Relaxed structures: P212121 BaGeO3(001) on Fm-3m MgO(100)

2 cells of BaGeO3(001) on 6 of MgO(100), with [010] along [011]; the film is strained by +3.8% and −3.4% in the plane and +0.2% along its normal. The learned potential PET-MAD placed the film on the substrate, for up to three pairs of terminations. DFT then relaxed up to 6 Å on each side of the interface, with the rest of the substrate held and the rest of the film rigid, and the same atoms of each slab alone.

The strained slab of P212121 BaGeO3(001) alone (12 Ba, 12 Ge and 36 O atoms), relaxed in r2SCAN+rVV10:
60
Lattice="5.9181 0 0 0 8.8772 0 0 0 30.24" pbc="T T F"
O 3.479 3.67 6.599
O 3.479 8.111 6.599
Ba 1.961 1.395 7.019
Ba 1.963 5.834 7.018
O 0.538 3.658 7.5
O 0.538 8.094 7.5
Ge 4.76 3.398 7.7
Ge 4.76 7.837 7.7
O 4.682 1.609 8.058
O 4.677 6.048 8.057
O 4.315 3.825 9.414
O 4.315 8.263 9.414
Ge 4.124 1.155 9.705
Ge 4.123 5.594 9.705
O 2.41 1.422 9.796
O 2.409 5.86 9.799
Ba 1.03 3.596 10.504
Ba 1.03 8.035 10.504
O 5.222 1.471 10.999
O 5.223 5.91 10.999
O 2.254 3.808 12.838
O 2.254 8.247 12.838
Ba 4.001 1.625 13.327
Ba 4.001 6.064 13.327
O 5.358 3.779 13.975
O 5.358 8.218 13.975
Ge 1.138 4.074 14.127
Ge 1.138 8.512 14.127
O 1.291 1.411 14.453
O 1.291 5.849 14.453
O 1.693 3.636 15.786
O 1.693 8.075 15.786
Ge 1.831 1.862 16.114
Ge 1.831 6.301 16.114
O 3.535 1.626 16.274
O 3.535 6.065 16.274
Ba 4.89 3.873 16.908
Ba 4.89 8.312 16.908
O 0.718 1.538 17.394
O 0.718 5.977 17.394
O 3.675 3.708 19.241
O 3.675 8.147 19.241
Ba 1.942 1.391 19.738
Ba 1.942 5.83 19.738
O 0.563 3.652 20.442
O 0.563 8.091 20.442
Ge 4.767 3.388 20.54
Ge 4.767 7.826 20.54
O 4.573 1.618 20.822
O 4.573 6.057 20.822
O 4.214 3.84 22.187
O 4.214 8.278 22.187
Ge 4.143 1.191 22.542
Ge 4.143 5.63 22.542
O 2.449 1.452 22.752
O 2.449 5.89 22.752
Ba 1.022 3.625 23.233
Ba 1.022 8.063 23.233
O 5.435 1.463 23.629
O 5.435 5.902 23.629
